Relaxed point defects in Bi7Ta3O18 (P1)

Each is one defect in a periodic cell, named by the atoms that it adds and removes. Nearby atoms may have rearranged, and its site needn't be the most stable one. Unless it was free, the lattice is the bulk crystal's, which may come from another functional.

V in place of one Bi atom (Bi27O72Ta12V, charge -3, atomic moments summing to 0.9 μB), relaxed in r2SCAN:
112
Lattice="-6.6452 -7.6147 0.0371 -6.6654 7.6114 0.032 1.1461 3.792 -16.2097" pbc="T T T"
Bi -5.287 3.819 -16.124
Bi -9.187 5.864 -16.021
Bi -8.948 2.07 -15.907
Bi -2.247 5.891 -15.883
O -4.473 9.254 -15.253
O -4.499 -1.295 -15.156
O -4.473 5.997 -15.211
O -7.321 7.786 -15.249
O -4.768 1.565 -15.058
O -7.671 3.81 -15.092
O -1.267 3.967 -14.96
O -9.036 1.745 -13.652
O -9.018 6.045 -13.721
O -10.717 3.873 -13.616
O -4.075 3.854 -13.648
O -2.405 6.104 -13.57
O -2.393 1.715 -13.494
Ta -4.373 -1.856 -13.164
Ta -4.376 1.952 -13.155
Bi -7.578 7.712 -13.196
Ta -11.029 1.971 -13.144
Ta -4.371 5.77 -13.123
Bi -7.308 0.054 -12.998
Bi -7.866 3.871 -12.984
O -4.804 7.669 -12.969
O -6.289 9.95 -13.027
O -6.234 -2.23 -12.851
Bi -1.299 3.83 -12.898
O -6.263 5.416 -12.939
O -4.733 0.051 -12.75
O -6.25 2.36 -12.746
O -3.595 -2.147 -11.433
O -10.488 2.132 -11.324
O -3.834 2.254 -11.276
O -3.774 5.429 -11.338
O -2.848 -0.003 -9.781
Bi -6.249 -3.784 -9.653
O -9.517 -0.03 -9.739
O -8.053 2.304 -9.671
O -8.009 -2.31 -9.579
Bi -6.871 -0.105 -9.634
O -1.375 2.288 -9.644
Bi -6.358 3.786 -9.614
O -8.016 5.314 -9.57
Ta -3.265 -1.901 -9.498
Ta -3.232 1.889 -9.514
Ta -3.288 5.685 -9.451
Bi -6.72 7.556 -9.512
O -5.278 -1.655 -9.355
Ta -9.901 1.863 -9.447
O -10.339 3.782 -9.086
O -5.249 5.992 -9.123
O -11.89 1.54 -8.99
O -5.268 1.548 -9.012
O -3.645 3.801 -8.999
O -6.308 -3.892 -7.561
O -3.194 -1.604 -7.525
O -9.692 1.557 -7.465
O -3.153 1.579 -7.461
O -6.435 3.686 -7.509
O -6.98 7.61 -7.451
O -9.756 -1.583 -7.421
O -6.766 -0.051 -7.205
Bi -5.387 1.73 -6.75
Bi -1.995 3.764 -6.732
Bi -8.781 3.723 -6.627
Bi -12.121 1.85 -6.503
Bi -5.216 5.58 -6.305
Bi -5.466 -1.979 -6.204
Bi -2.171 -0.063 -6.225
Bi -8.743 -0.025 -6.101
O -3.946 3.86 -5.699
O -10.816 3.643 -5.647
O -0.964 2.204 -5.525
O -4.41 -0.137 -5.412
O -7.772 -2.235 -5.32
O -10.999 -0.156 -5.318
O -7.885 2.233 -5.219
O -8.181 5.302 -5.207
O -5.645 5.199 -4.088
O -7.244 7.524 -4.013
O -5.579 -2.326 -3.882
O -5.574 -5.546 -3.718
O -7.185 -0.068 -3.695
O -2.863 1.533 -3.582
O -5.585 2.107 -3.575
Ta -0.908 1.81 -3.43
Bi -4.057 3.717 -3.367
Ta -7.552 5.677 -3.373
Bi -4.157 -3.941 -3.324
Ta -7.594 1.854 -3.272
Ta -7.53 -1.986 -3.235
Bi -4.486 0.092 -3.23
O -7.876 -3.9 -3.086
Bi -11.124 -0.08 -3.119
O -9.507 1.468 -3.06
O -9.397 -1.588 -2.975
O -7.792 3.753 -2.814
O -2.636 -1.519 -2.657
O -0.785 1.261 -1.651
O -6.498 6.009 -1.747
O -6.81 -1.806 -1.42
O -7.195 1.515 -1.363
O -4.973 -4.099 -1.234
O -4.403 3.746 -1.06
O -4.315 0.321 -0.722
O -11.056 0.084 -0.521
Bi -6.516 3.809 -0.389
Bi -2.933 -1.584 -0.19
O -7.994 -3.906 -0.076
V -6.378 -3.518 -0.123
Bi -0.21 -0.192 -0.083

V in place of one Bi atom (Bi27O72Ta12V, charge -1, atomic moments summing to 2.7 μB), loosely relaxed in r2SCAN:
112
Lattice="-6.6452 -7.6147 0.0371 -6.6654 7.6114 0.032 1.1461 3.792 -16.2097" pbc="T T T"
Bi -5.465 -3.719 -16.17
Bi -5.502 3.749 -16.163
Bi -2.427 1.829 -16.057
Bi -8.986 1.865 -15.998
Bi -9.01 5.698 -15.989
Bi -2.274 5.688 -16.043
O -7.223 -0.076 -15.346
O -4.447 5.948 -15.268
O -4.437 9.208 -15.253
O -4.433 -1.66 -15.215
O -4.456 1.535 -15.223
O -1.206 3.798 -15.162
O -7.279 7.574 -15.225
O -7.877 3.812 -15.099
O -2.343 5.981 -13.766
O -8.997 1.561 -13.694
O -2.351 1.57 -13.694
O -8.996 5.984 -13.67
O -10.634 3.77 -13.584
O -3.989 3.771 -13.637
Bi -7.453 -0.039 -13.282
Ta -11.027 1.873 -13.183
Ta -4.387 1.871 -13.213
Ta -4.349 5.669 -13.177
Bi -7.502 7.595 -13.172
Ta -4.347 -1.944 -13.146
O -6.26 2.241 -13.077
Bi -1.254 3.772 -13.07
O -6.265 9.845 -13.069
O -6.229 -2.322 -12.998
Bi -7.905 3.79 -13.009
O -6.231 5.3 -12.984
O -4.786 7.58 -12.995
O -4.784 -0.035 -12.937
O -3.672 -2.157 -11.386
O -10.438 2.094 -11.351
O -3.785 2.113 -11.382
O -3.663 5.486 -11.418
O -2.804 0.012 -9.792
O -9.452 0.014 -9.741
O -8.002 2.329 -9.657
O -1.343 2.324 -9.68
Bi -6.271 -3.703 -9.613
O -7.963 -2.248 -9.586
Ta -3.187 1.914 -9.55
Bi -6.29 3.902 -9.636
O -7.977 5.36 -9.586
Bi -6.706 -0.023 -9.537
Ta -9.842 1.913 -9.51
Ta -3.238 5.74 -9.463
Bi -6.708 7.602 -9.506
Ta -3.224 -1.871 -9.441
O -5.228 -1.599 -9.211
O -5.23 6.014 -9.227
O -10.288 3.813 -9.084
O -3.626 3.819 -9.129
O -11.857 1.574 -8.978
O -5.211 1.579 -9.027
O -6.337 -3.845 -7.515
O -9.746 -1.572 -7.471
O -3.096 -1.577 -7.494
O -6.924 0.081 -7.454
O -9.766 1.616 -7.452
O -3.123 1.598 -7.502
O -6.362 3.757 -7.541
O -6.923 7.693 -7.429
Bi -11.931 1.831 -6.67
Bi -5.314 1.825 -6.738
Bi -2.042 3.794 -6.661
Bi -8.708 3.805 -6.636
Bi -8.785 -0.058 -6.168
Bi -2.139 0.02 -6.186
Bi -5.412 -2.03 -6.137
Bi -5.441 5.576 -6.141
O -10.744 3.811 -5.669
O -4.103 3.806 -5.724
O -11.031 -0.064 -5.394
O -4.37 -0.033 -5.412
O -7.815 -2.195 -5.349
O -1.313 2.242 -5.28
O -7.808 5.379 -5.309
O -7.85 2.306 -5.237
O -5.62 5.358 -3.856
O -5.647 -2.288 -3.847
O -0.601 0.027 -3.775
O -7.228 0.001 -3.739
O -5.641 -5.385 -3.623
O -5.618 2.209 -3.515
Ta -7.587 1.891 -3.327
Ta -0.926 1.918 -3.312
Bi -4.041 3.748 -3.314
Ta -7.631 5.722 -3.279
Bi -4.108 -3.873 -3.247
Ta -7.606 -1.911 -3.246
Bi -11.145 0.026 -3.186
Bi -4.498 0.059 -3.198
O -9.481 -1.499 -3.101
O -2.83 -1.538 -3.116
O -9.527 1.555 -3.091
O -7.992 -3.792 -2.995
O -2.863 1.529 -3.003
O -7.867 3.816 -2.816
O -7.051 6.095 -1.471
O -7.101 -1.695 -1.406
O -7.269 1.541 -1.353
O -7.173 -5.839 -1.319
O -4.395 3.843 -1.058
O -4.544 -3.796 -1.02
O -4.547 -0.048 -0.65
O -11.176 0.013 -0.612
Bi -6.583 3.75 -0.379
V -6.483 -3.895 -0.157

V in place of one Bi atom (Bi27O72Ta12V, charge +1, atomic moments summing to 0.9 μB), loosely relaxed in r2SCAN:
112
Lattice="-6.6452 -7.6147 0.0371 -6.6654 7.6114 0.032 1.1461 3.792 -16.2097" pbc="T T T"
Bi -2.35 1.873 -16.039
Bi -2.339 5.702 -16.006
Bi -9.003 1.877 -15.92
Bi -8.967 5.671 -15.933
O -4.427 1.64 -15.252
O -4.438 -1.64 -15.246
O -7.341 -0.05 -15.204
O -4.446 5.94 -15.248
O -7.332 7.63 -15.218
O -4.45 9.178 -15.227
O -7.882 3.797 -15.072
O -1.299 3.801 -15.137
O -2.367 1.6 -13.686
O -9.022 5.976 -13.683
O -2.384 5.985 -13.664
O -9.044 1.592 -13.606
O -10.7 3.773 -13.598
O -4.005 3.795 -13.598
Ta -4.406 -1.935 -13.206
Ta -4.413 1.889 -13.222
Bi -7.529 7.628 -13.151
Bi -7.532 -0.037 -13.143
Ta -11.071 1.888 -13.118
O -6.282 2.254 -13.054
Ta -4.393 5.685 -13.137
O -6.313 9.848 -13.068
O -6.277 -2.291 -13.013
O -4.797 -0.023 -12.979
Bi -7.917 3.808 -12.975
Bi -1.313 3.768 -13.035
O -6.272 5.313 -13.004
O -4.825 7.593 -12.978
O -3.711 -2.17 -11.429
O -3.804 2.126 -11.394
O -10.555 2.104 -11.276
O -3.809 5.495 -11.33
O -2.879 0 -9.839
O -9.571 0.008 -9.668
Bi -6.35 -3.712 -9.572
Ta -3.289 -1.895 -9.553
Ta -3.272 1.905 -9.556
O -8.09 2.314 -9.581
O -1.409 2.328 -9.608
Bi -6.316 3.868 -9.608
O -8.049 5.313 -9.567
O -8.062 -2.278 -9.525
Bi -6.719 0.027 -9.465
Ta -9.933 1.909 -9.432
Ta -3.31 5.734 -9.416
Bi -6.832 7.591 -9.361
O -5.273 -1.598 -9.2
O -3.714 3.797 -9.086
O -5.262 1.612 -9.019
O -10.378 3.822 -9.048
O -5.332 5.992 -9.044
O -11.962 1.545 -8.839
O -3.087 -1.493 -7.545
O -3.085 1.497 -7.518
O -6.413 3.704 -7.503
O -6.354 -3.74 -7.445
O -9.81 -1.614 -7.386
O -6.956 0.09 -7.39
O -9.811 1.641 -7.37
O -7.325 7.624 -7.272
V -2.431 -0.009 -6.677
Bi -2.087 3.743 -6.712
Bi -8.7 3.864 -6.682
Bi -11.946 1.899 -6.528
Bi -5.513 1.951 -6.506
Bi -5.471 -2.068 -6.197
Bi -5.41 5.646 -6.203
Bi -8.802 -0.038 -6.138
O -4.143 -3.847 -5.783
O -4.162 3.807 -5.785
O -7.681 -2.281 -5.424
O -11.093 -0.038 -5.415
O -7.614 2.307 -5.426
O -3.581 -0.046 -5.347
O -7.917 5.381 -5.267
O -1.344 2.271 -5.248
O -5.522 -2.274 -3.908
O -7.099 -0.01 -3.927
O -5.554 5.386 -3.898
O -5.55 -5.426 -3.708
O -0.503 -0.001 -3.737
O -5.499 2.188 -3.736
O -9.404 1.526 -3.377
Ta -7.472 1.869 -3.383
Ta -0.893 1.882 -3.424
Ta -7.591 5.717 -3.355
Bi -4.028 -3.877 -3.332
Ta -7.512 -1.883 -3.345
O -9.388 -1.521 -3.305
Bi -4.024 3.783 -3.345
Bi -11.104 0.027 -3.228
Bi -4.266 0.035 -3.193
O -7.721 -3.786 -2.862
O -2.731 -1.562 -2.855
O -7.743 3.78 -2.91
O -2.752 1.569 -2.847
O -7.046 -1.521 -1.524
O -7.17 1.515 -1.499
O -6.911 5.975 -1.479
O -7.017 -5.992 -1.397
O -4.454 -3.822 -1.126
O -4.439 3.86 -1.13
O -4.516 0.008 -0.744
O -11.149 -0.009 -0.568
Bi -6.602 -3.893 -0.454
Bi -6.579 3.837 -0.418
Bi -13.25 -0.015 0.031
Bi -6.586 0.018 0.007

V in place of one Bi atom (Bi27O72Ta12V, charge +2), loosely relaxed in HSE06:
112
Lattice="-6.6452 -7.6147 0.0371 -6.6654 7.6114 0.032 1.1461 3.792 -16.2097" pbc="T T T"
Bi -2.329 1.86 -16.038
Bi -2.331 5.715 -15.989
Bi -9.003 1.881 -15.911
Bi -8.951 5.652 -15.936
O -4.42 -1.649 -15.257
O -4.39 1.661 -15.268
O -7.375 -0.082 -15.226
O -1.331 3.787 -15.159
O -4.421 5.923 -15.25
O -7.344 7.654 -15.245
O -4.442 9.188 -15.227
O -7.847 3.808 -15.096
O -2.348 1.596 -13.704
O -9.002 5.965 -13.707
O -2.371 5.986 -13.666
O -9.035 1.587 -13.619
O -10.689 3.768 -13.583
O -3.99 3.795 -13.566
Ta -4.399 -1.935 -13.257
Ta -4.398 1.886 -13.268
Bi -7.535 -0.038 -13.172
Bi -7.523 7.626 -13.193
O -6.255 -2.29 -13.057
Ta -11.052 1.884 -13.116
O -6.257 2.244 -13.103
Bi -1.277 3.758 -13.075
Ta -4.368 5.684 -13.134
O -6.29 9.841 -13.078
O -4.754 -0.024 -13.008
Bi -7.863 3.813 -13.014
O -6.245 5.318 -13.003
O -4.798 7.591 -13.01
O -3.689 -2.165 -11.463
O -3.789 2.119 -11.423
O -10.549 2.07 -11.273
O -3.796 5.527 -11.325
O -2.932 0.003 -9.856
Ta -3.334 -1.898 -9.632
O -9.604 0.014 -9.609
Ta -3.315 1.917 -9.618
O -8.122 2.321 -9.567
O -1.45 2.316 -9.562
Bi -6.383 3.906 -9.595
Bi -6.419 -3.703 -9.54
O -8.08 -2.255 -9.5
Bi -6.726 0.033 -9.464
O -8.086 5.337 -9.511
Ta -9.955 1.919 -9.429
Ta -3.334 5.734 -9.409
Bi -6.811 7.606 -9.353
O -5.279 -1.592 -9.214
O -10.396 3.835 -9.068
O -3.727 3.798 -9.105
O -5.352 5.991 -9.052
O -5.257 1.608 -8.997
O -11.972 1.551 -8.821
O -3.128 -1.4 -7.553
O -3.104 1.399 -7.529
O -6.455 3.685 -7.497
O -6.399 -3.729 -7.425
O -9.816 -1.633 -7.369
O -6.979 0.132 -7.4
O -9.822 1.663 -7.345
O -7.357 7.604 -7.253
V -2.444 -0.018 -6.803
Bi -2.115 3.779 -6.662
Bi -8.691 3.821 -6.618
Bi -11.928 1.909 -6.503
Bi -5.609 1.949 -6.531
Bi -8.839 -0.043 -6.153
Bi -5.546 -2.116 -6.143
Bi -5.421 5.616 -6.129
O -4.18 -3.843 -5.777
O -4.189 3.793 -5.753
O -7.692 -2.282 -5.423
O -11.104 -0.043 -5.406
O -7.598 2.301 -5.427
O -3.153 -0.032 -5.302
O -1.308 2.348 -5.211
O -7.845 5.31 -5.239
O -5.554 -2.295 -3.885
O -7.102 -0.009 -3.885
O -5.537 5.392 -3.868
O -5.542 -5.432 -3.7
O -0.496 -0.002 -3.698
O -5.517 2.191 -3.633
O -9.406 1.548 -3.412
Ta -0.874 1.885 -3.419
Bi -4.037 -3.887 -3.317
Ta -7.517 -1.875 -3.308
O -9.383 -1.525 -3.332
Ta -7.469 1.865 -3.339
Bi -4.035 3.77 -3.31
Ta -7.579 5.713 -3.335
Bi -11.065 0.04 -3.234
Bi -4.187 0.048 -3.136
O -7.74 3.778 -2.899
O -7.706 -3.784 -2.83
O -2.714 -1.564 -2.829
O -2.733 1.585 -2.816
O -7.095 -1.516 -1.498
O -7.257 1.495 -1.469
O -6.899 5.953 -1.463
O -6.991 -5.979 -1.386
O -4.469 -3.833 -1.137
O -4.424 3.872 -1.1
O -4.532 0.007 -0.856
Bi -6.596 -3.92 -0.47
O -11.148 -0.01 -0.543
Bi -6.555 3.859 -0.39
Bi -13.237 -0.021 0.006
Bi -6.57 0.022 -0.004

V in place of one Bi atom (Bi27O72Ta12V, charge +1, atomic moments summing to 0.9 μB), loosely relaxed in HSE06:
112
Lattice="-6.6452 -7.6147 0.0371 -6.6654 7.6114 0.032 1.1461 3.792 -16.2097" pbc="T T T"
Bi -2.366 1.877 -16.012
Bi -2.357 5.688 -15.983
Bi -9.018 1.882 -15.901
Bi -8.984 5.661 -15.91
O -4.439 -1.65 -15.24
O -7.362 -0.063 -15.208
O -4.42 1.65 -15.246
O -4.441 5.928 -15.243
O -7.348 7.624 -15.217
O -4.454 9.186 -15.225
O -7.903 3.795 -15.067
O -1.321 3.792 -15.132
O -2.37 1.593 -13.683
O -9.03 5.971 -13.679
O -2.387 5.982 -13.665
O -9.049 1.586 -13.615
O -10.709 3.771 -13.565
O -4.01 3.791 -13.557
Ta -4.404 -1.936 -13.195
Bi -7.537 -0.042 -13.161
Ta -4.41 1.887 -13.216
Bi -7.534 7.622 -13.169
Ta -11.066 1.883 -13.117
O -6.275 2.25 -13.061
Ta -4.386 5.681 -13.133
O -6.305 9.84 -13.067
O -6.272 -2.291 -13.014
O -4.796 -0.025 -13.009
Bi -7.879 3.803 -12.983
Bi -1.281 3.765 -13.047
O -6.265 5.317 -12.999
O -4.816 7.589 -13.001
O -3.729 -2.131 -11.42
O -3.821 2.083 -11.387
O -10.55 2.069 -11.281
O -3.807 5.524 -11.33
O -2.89 0.004 -9.811
Bi -6.387 -3.689 -9.559
O -9.586 0.009 -9.642
Ta -3.279 1.91 -9.554
O -8.109 2.317 -9.59
O -1.429 2.34 -9.615
Bi -6.345 3.892 -9.598
O -8.064 5.321 -9.563
O -8.078 -2.267 -9.511
Ta -3.302 -1.892 -9.542
Bi -6.711 0.036 -9.465
Ta -9.938 1.912 -9.439
Ta -3.323 5.736 -9.415
Bi -6.825 7.598 -9.353
O -5.283 -1.594 -9.193
O -10.383 3.823 -9.074
O -3.723 3.803 -9.109
O -5.342 5.989 -9.06
O -5.267 1.613 -8.996
O -11.96 1.549 -8.84
O -3.087 -1.5 -7.55
O -3.077 1.507 -7.528
O -6.423 3.707 -7.502
O -6.365 -3.747 -7.448
O -9.826 -1.611 -7.386
O -6.965 0.105 -7.406
O -9.814 1.642 -7.374
O -7.328 7.62 -7.284
V -2.432 -0.012 -6.711
Bi -2.093 3.732 -6.684
Bi -8.689 3.865 -6.642
Bi -11.917 1.903 -6.548
Bi -5.521 1.96 -6.547
Bi -5.486 -2.098 -6.184
Bi -8.807 -0.038 -6.171
Bi -5.388 5.636 -6.179
O -4.153 -3.847 -5.783
O -4.161 3.804 -5.778
O -7.667 -2.285 -5.427
O -11.085 -0.039 -5.408
O -3.527 -0.028 -5.357
O -7.603 2.309 -5.425
O -7.889 5.374 -5.266
O -1.326 2.282 -5.241
O -5.522 -2.276 -3.906
O -7.099 -0.007 -3.912
O -5.542 5.386 -3.901
O -5.543 -5.425 -3.691
O -5.497 2.189 -3.715
O -7.159 7.612 -3.687
Ta -7.507 -1.881 -3.351
O -9.392 1.54 -3.387
Ta -7.459 1.872 -3.391
Ta -0.877 1.885 -3.425
Ta -7.574 5.718 -3.356
Bi -4.04 -3.879 -3.32
O -9.372 -1.517 -3.326
Bi -4.043 3.775 -3.327
Bi -11.057 0.043 -3.245
Bi -4.209 0.039 -3.209
O -7.709 -3.785 -2.875
O -2.712 -1.557 -2.881
O -2.737 1.575 -2.862
O -7.724 3.784 -2.924
O -7.053 -1.524 -1.535
O -7.166 1.515 -1.511
O -6.91 5.963 -1.481
O -7.016 -5.981 -1.393
O -4.475 -3.825 -1.131
O -4.459 3.853 -1.125
O -4.527 0.001 -0.75
O -11.16 -0.013 -0.544
Bi -6.596 -3.912 -0.443
Bi -6.573 3.842 -0.405
Bi -13.248 -0.017 -0.003
Bi -6.583 0.014 -0.032

V in place of one Bi atom (Bi27O72Ta12V, atomic moments summing to 1.9 μB), loosely relaxed in HSE06:
112
Lattice="-6.6452 -7.6147 0.0371 -6.6654 7.6114 0.032 1.1461 3.792 -16.2097" pbc="T T T"
Bi -2.399 1.903 -16.014
Bi -2.375 5.686 -15.986
Bi -9.038 1.888 -15.918
Bi -8.997 5.67 -15.942
O -4.45 -1.64 -15.248
O -7.337 -0.034 -15.211
O -4.438 1.634 -15.23
O -4.464 5.959 -15.236
O -7.343 7.618 -15.217
O -4.457 9.198 -15.221
O -7.925 3.799 -15.068
O -1.298 3.81 -15.12
O -2.379 1.602 -13.679
O -9.039 5.986 -13.688
O -2.393 5.997 -13.679
O -9.045 1.589 -13.631
O -10.707 3.779 -13.555
O -4.021 3.797 -13.555
Ta -4.391 -1.927 -13.18
Bi -7.531 -0.023 -13.167
Ta -4.403 1.893 -13.184
Bi -7.55 7.619 -13.172
Ta -11.068 1.888 -13.128
Ta -4.393 5.692 -13.139
O -6.27 -2.281 -12.997
O -4.803 -0.018 -12.999
O -6.279 2.254 -13.039
Bi -7.888 3.803 -12.986
Bi -1.264 3.784 -13.041
O -6.27 5.321 -13.004
O -4.823 7.594 -12.991
O -6.303 9.854 -13.047
O -3.713 -2.12 -11.42
O -3.815 2.073 -11.363
O -10.512 2.053 -11.301
O -3.791 5.525 -11.338
O -2.828 -0.013 -9.815
O -9.532 -0.01 -9.657
Bi -6.3 -3.692 -9.583
O -8.066 2.301 -9.594
O -1.369 2.32 -9.621
O -8.029 5.297 -9.59
O -8.031 -2.275 -9.525
Ta -3.252 -1.904 -9.514
Bi -6.693 -0.005 -9.459
Ta -9.899 1.887 -9.456
Ta -3.197 1.875 -9.527
Bi -6.323 3.857 -9.546
Ta -3.283 5.709 -9.433
Bi -6.783 7.584 -9.36
O -5.255 -1.618 -9.224
O -10.355 3.801 -9.117
O -3.665 3.787 -9.119
O -5.206 1.56 -8.974
O -5.289 5.975 -9.042
O -11.913 1.542 -8.871
O -3.088 -1.563 -7.556
O -6.302 -3.774 -7.486
O -3.066 1.507 -7.501
O -6.343 3.715 -7.458
O -9.812 -1.62 -7.394
O -6.906 0.026 -7.4
O -9.79 1.636 -7.41
O -7.167 7.593 -7.307
Bi -5.115 1.817 -6.656
Bi -1.988 3.727 -6.701
Bi -11.929 1.863 -6.581
Bi -8.705 3.844 -6.619
V -2.272 -0.256 -6.494
Bi -5.266 5.611 -6.323
Bi -5.427 -2.075 -6.16
Bi -8.754 0.007 -6.168
O -4.04 3.776 -5.79
O -10.801 3.752 -5.735
O -7.666 -2.289 -5.4
O -11.021 -0.013 -5.407
O -3.865 0.024 -5.417
O -7.986 2.307 -5.257
O -1.234 2.271 -5.276
O -8.135 5.611 -5.331
O -5.67 5.309 -4.008
O -5.533 -2.233 -3.888
O -7.206 0.025 -3.885
O -0.525 0.031 -3.747
O -5.605 2.228 -3.704
O -5.546 -5.424 -3.619
Ta -7.531 1.897 -3.375
Ta -0.902 1.901 -3.416
Bi -4.12 3.782 -3.355
Ta -7.602 5.742 -3.383
Bi -4.03 -3.886 -3.294
Ta -7.55 -1.884 -3.35
O -9.416 -1.538 -3.289
Bi -4.279 0.028 -3.276
Bi -11.091 0.064 -3.226
O -9.483 1.543 -3.05
O -2.786 1.606 -2.981
O -7.739 -3.774 -2.883
O -2.754 -1.507 -2.884
O -7.817 3.831 -2.933
O -7.061 -1.504 -1.533
O -6.927 6.016 -1.526
O -7.108 -5.979 -1.376
O -7.17 1.594 -1.441
O -4.463 -3.797 -1.099
O -4.476 3.849 -1.108
O -4.545 0.016 -0.653
O -11.183 0.001 -0.561
Bi -6.599 -3.886 -0.412
Bi -6.597 3.819 -0.409
Bi -6.622 0.033 -0.021
Bi -6.637 7.605 -0.045

V in place of one Bi atom (Bi27O72Ta12V, charge -1, atomic moments summing to 2.7 μB), relaxed in HSE06:
112
Lattice="-6.6452 -7.6147 0.0371 -6.6654 7.6114 0.032 1.1461 3.792 -16.2097" pbc="T T T"
Bi -2.412 1.873 -15.977
Bi -2.391 5.66 -15.978
Bi -9.042 1.898 -15.911
Bi -9.043 5.694 -15.904
O -4.471 -1.656 -15.209
O -7.345 -0.028 -15.19
O -4.468 1.603 -15.221
O -4.466 5.973 -15.233
O -7.364 7.562 -15.183
O -4.468 9.215 -15.211
O -1.299 3.802 -15.099
O -7.953 3.787 -15.033
O -2.398 1.584 -13.688
O -2.404 5.984 -13.697
O -9.061 1.585 -13.614
O -4.064 3.79 -13.579
O -9.072 5.992 -13.63
O -10.727 3.786 -13.512
Ta -4.412 1.89 -13.161
Ta -4.41 -1.928 -13.132
Bi -7.545 -0.036 -13.149
Ta -11.078 1.885 -13.114
Ta -4.408 5.685 -13.14
Bi -7.545 7.597 -13.14
O -6.297 -2.282 -12.986
O -4.839 -0.019 -12.978
O -6.294 2.247 -12.997
Bi -7.896 3.781 -12.952
Bi -1.271 3.785 -13.018
O -6.299 5.33 -12.986
O -4.858 7.594 -12.992
O -6.32 9.853 -13.023
O -3.778 2.079 -11.382
O -3.769 5.53 -11.385
O -3.795 -2.09 -11.343
O -10.507 2.062 -11.3
O -2.859 0.012 -9.758
O -9.508 0.008 -9.714
Bi -6.328 -3.754 -9.57
O -8.025 -2.305 -9.625
O -8.038 2.3 -9.589
O -1.39 2.35 -9.579
Ta -3.207 -1.883 -9.459
Bi -6.671 0.025 -9.465
Ta -3.235 1.902 -9.486
Bi -6.228 3.837 -9.546
O -8.021 5.333 -9.531
Ta -9.875 1.905 -9.446
Ta -3.242 5.741 -9.443
Bi -6.71 7.585 -9.347
O -3.712 3.819 -9.172
O -5.25 1.626 -9.08
O -10.317 3.812 -9.101
O -5.251 6.004 -9.13
O -5.236 -1.6 -9.012
O -11.902 1.589 -8.912
O -6.301 -3.778 -7.48
O -9.726 -1.601 -7.465
O -3.106 -1.576 -7.471
O -3.167 1.633 -7.492
O -6.314 3.779 -7.468
O -6.932 0.024 -7.422
O -9.799 1.603 -7.426
O -6.888 7.658 -7.267
Bi -2.011 3.77 -6.657
Bi -11.954 1.828 -6.568
Bi -8.632 3.831 -6.648
Bi -5.097 -1.912 -6.53
Bi -5.157 1.921 -6.461
V -2.159 0.117 -6.398
Bi -8.76 -0.058 -6.197
Bi -5.482 5.659 -6.178
O -4.069 3.756 -5.732
O -10.669 3.902 -5.704
O -11.026 -0.023 -5.383
O -4.068 0.045 -5.45
O -1.344 2.084 -5.356
O -7.742 5.437 -5.359
O -7.953 -2.283 -5.265
O -7.876 2.308 -5.28
O -5.549 5.369 -3.882
O -5.614 -5.362 -3.79
O -5.602 -2.233 -3.764
O -7.196 -0.008 -3.822
O -5.547 2.19 -3.801
O -7.167 7.602 -3.736
Bi -4.137 -3.81 -3.389
Ta -7.548 -1.904 -3.358
Ta -7.544 1.895 -3.391
Ta -0.902 1.871 -3.437
Ta -7.578 5.729 -3.352
Bi -4.364 0.038 -3.315
Bi -4.052 3.779 -3.319
Bi -11.04 0.008 -3.194
O -2.763 -1.563 -3.147
O -9.424 1.518 -3.097
O -9.45 -1.524 -3.047
O -2.781 1.541 -2.988
O -7.797 -3.824 -2.907
O -7.74 3.809 -2.898
O -7.031 -6.026 -1.452
O -7.06 1.589 -1.468
O -7.017 6.024 -1.492
O -7.108 -1.592 -1.444
O -4.475 -3.806 -1.054
O -4.499 3.827 -1.099
O -4.555 -0.023 -0.599
O -11.192 -0.012 -0.544
Bi -6.603 -3.848 -0.417
Bi -6.6 3.779 -0.406
Bi -13.283 0.003 0.003
Bi -6.641 -0.005 -0.03
